Relaxed surfaces of TaNi5PtTe2 (C2/m)

Miller indices refer to the conventional cell with roughly a = 20.5 Å, b = 3.8 Å, c = 7.5 Å, beta = 102.3°. A slab's termination, or an adsorbate's site, needn't be the most stable one. Unless it was free, the lattice is the bulk crystal's, which may come from another functional.

A (100) slab (20 Ni, 4 Pt, 4 Ta and 8 Te atoms), relaxed in r2SCAN:
36
Lattice="3.7495 0 0 0 7.4134 0 0 0 32.5391" pbc="T T F"
Te 1.875 0.644 7.524
Te 1.875 4.443 7.526
Pt 0 2.544 7.57
Ni 0 0.623 9.442
Ni 0 4.461 9.447
Ni 1.875 6.251 9.392
Ni 1.875 2.541 9.505
Ni 1.875 0.667 11.182
Ta 0 2.533 11.183
Ni 1.875 4.423 11.167
Ta 0 6.254 11.182
Ni 0 0.648 12.928
Ni 1.875 2.549 12.878
Ni 0 4.412 12.913
Ni 1.875 6.241 12.951
Te 1.875 4.42 14.745
Te 1.875 0.557 14.847
Pt 0 2.492 14.93
Pt 1.875 0.127 17.609
Te 0 2.062 17.692
Te 0 5.612 17.794
Ni 1.875 1.97 19.612
Ni 0 3.791 19.588
Ni 1.875 5.62 19.626
Ni 0 0.07 19.661
Ta 1.875 0.085 21.356
Ni 0 1.952 21.357
Ta 1.875 3.778 21.357
Ni 0 5.609 21.372
Ni 0 0.077 23.034
Ni 1.875 1.995 23.097
Ni 0 3.781 23.147
Ni 1.875 5.571 23.092
Pt 1.875 0.074 24.969
Te 0 1.974 25.015
Te 0 5.589 25.013
